Relaxed point defects in MgZrBi (P4/nmm)

Each is one defect in a periodic cell, named by the atoms that it adds and removes. Nearby atoms may have rearranged, and its site needn't be the most stable one. Unless it was free, the lattice is the bulk crystal's, which may come from another functional.

One Mg vacancy (Bi16Mg15Zr16), relaxed in PBEsol:
47
Lattice="0 -8.7477 7.4849 -8.7477 0 7.4849 -17.4953 -17.4953 14.9699" pbc="T T T"
Mg -5.482 -5.482 5.145
Mg -1.093 -5.468 5.168
Mg -5.468 -1.093 5.168
Bi -3.28 -3.28 5.28
Zr -5.473 -7.654 7.49
Zr -1.11 -7.654 7.483
Zr -7.654 -5.473 7.49
Zr -7.654 -1.11 7.483
Bi -9.84 -9.84 9.694
Bi -5.468 -9.84 9.694
Bi -9.84 -5.468 9.694
Mg -7.654 -7.654 9.82
Mg -9.827 -14.229 12.63
Mg -14.229 -9.827 12.63
Mg -14.215 -14.215 12.653
Mg -9.841 -9.841 12.653
Bi -12.028 -12.028 12.765
Bi -7.654 -12.037 12.765
Bi -12.037 -7.654 12.765
Bi -7.654 -7.654 12.795
Zr -14.198 -16.402 14.967
Zr -9.836 -16.402 14.975
Zr -16.402 -14.198 14.967
Zr -12.023 -14.21 14.972
Zr -14.21 -12.023 14.972
Zr -9.846 -12.033 14.972
Zr -16.402 -9.836 14.975
Zr -12.033 -9.846 14.972
Bi -18.525 -18.525 17.156
Bi -14.279 -18.525 17.156
Bi -18.525 -14.279 17.156
Bi -14.279 -14.279 17.156
Mg -12.041 -16.402 17.289
Mg -16.402 -12.041 17.289
Mg -12.028 -12.028 17.293
Mg -18.574 -18.574 20.115
Bi -16.402 -20.766 20.25
Bi -20.766 -16.402 20.25
Bi -16.402 -16.402 20.192
Zr -20.78 -22.958 22.457
Zr -22.958 -20.78 22.457
Zr -18.593 -20.771 22.457
Zr -20.771 -18.593 22.457
Bi -22.964 -22.964 24.663
Mg -20.763 -25.15 24.774
Mg -25.15 -20.763 24.774
Mg -20.776 -20.776 24.778

One Zr vacancy (Bi16Mg16Zr15), relaxed in PBEsol:
47
Lattice="0 -8.7477 7.4849 -8.7477 0 7.4849 -17.4953 -17.4953 14.9699" pbc="T T T"
Mg -5.467 -5.459 5.13
Mg -1.087 -5.485 5.167
Mg -5.467 -1.057 5.185
Bi -3.269 -3.276 5.289
Zr -5.467 -7.654 7.485
Zr -7.645 -5.476 7.485
Zr -3.289 -5.476 7.485
Zr -5.467 -3.291 7.466
Bi -9.846 -9.853 9.681
Bi -5.467 -9.841 9.696
Bi -9.846 -5.456 9.681
Mg -7.662 -7.654 9.84
Mg -14.215 -9.849 12.615
Mg -14.215 -14.252 12.67
Mg -9.848 -14.232 12.651
Mg -9.835 -9.824 12.651
Bi -12.016 -12.033 12.774
Bi -7.666 -12.023 12.774
Bi -12.028 -7.654 12.759
Bi -7.628 -7.654 12.827
Zr -9.831 -16.402 14.989
Zr -16.361 -14.256 14.97
Zr -12.069 -14.256 14.97
Zr -14.215 -12.018 14.951
Zr -9.841 -12.028 14.97
Zr -16.393 -9.832 14.97
Zr -12.037 -9.832 14.97
Bi -14.215 -18.562 17.113
Bi -14.215 -14.241 17.113
Bi -18.584 -18.6 17.166
Bi -18.584 -14.203 17.166
Mg -16.365 -16.402 17.27
Mg -12.065 -16.402 17.27
Mg -16.384 -12.034 17.288
Mg -12.045 -12.034 17.288
Mg -18.595 -18.571 20.136
Bi -16.402 -16.402 20.244
Bi -16.414 -20.78 20.259
Bi -20.802 -16.402 20.312
Zr -18.599 -25.15 22.474
Zr -18.589 -20.776 22.455
Zr -25.108 -18.548 22.455
Zr -20.817 -18.548 22.455
Bi -22.963 -22.962 24.666
Mg -20.768 -25.15 24.81
Mg -25.132 -20.769 24.773
Mg -20.793 -20.769 24.773

One Bi vacancy (Bi15Mg16Zr16), relaxed in PBEsol:
47
Lattice="0 -8.7477 7.4849 -8.7477 0 7.4849 -17.4953 -17.4953 14.9699" pbc="T T T"
Mg -5.49 -5.49 5.163
Mg -1.098 -5.463 5.179
Mg -5.463 -1.098 5.179
Bi -3.28 -3.28 5.283
Zr -5.481 -7.654 7.509
Zr -1.096 -7.654 7.476
Zr -7.654 -5.481 7.509
Zr -3.287 -5.47 7.489
Zr -5.47 -3.287 7.489
Zr -7.654 -1.096 7.476
Bi -9.84 -9.84 9.706
Bi -5.468 -9.84 9.706
Bi -9.84 -5.468 9.706
Mg -7.654 -7.654 9.795
Mg -9.819 -14.237 12.648
Mg -14.237 -9.819 12.648
Mg -14.21 -14.21 12.664
Mg -9.846 -9.846 12.664
Bi -12.028 -12.028 12.767
Bi -7.654 -12.036 12.76
Bi -12.036 -7.654 12.76
Bi -7.654 -7.654 12.753
Zr -14.213 -16.402 14.961
Zr -9.828 -16.402 14.994
Zr -16.402 -14.213 14.961
Zr -12.022 -14.218 14.974
Zr -14.218 -12.022 14.974
Zr -9.838 -12.034 14.974
Zr -16.402 -9.828 14.994
Zr -12.034 -9.838 14.974
Bi -18.585 -18.585 17.18
Bi -14.219 -18.585 17.18
Mg -16.402 -16.402 17.225
Bi -18.585 -14.219 17.18
Bi -14.219 -14.219 17.18
Mg -12.036 -16.402 17.281
Mg -16.402 -12.036 17.281
Mg -12.028 -12.028 17.29
Mg -18.567 -18.567 20.133
Bi -16.402 -20.767 20.245
Bi -20.767 -16.402 20.245
Zr -18.586 -20.769 22.459
Zr -20.769 -18.586 22.459
Bi -22.964 -22.964 24.675
Mg -20.767 -25.15 24.766
Mg -25.15 -20.767 24.766
Mg -20.776 -20.776 24.775
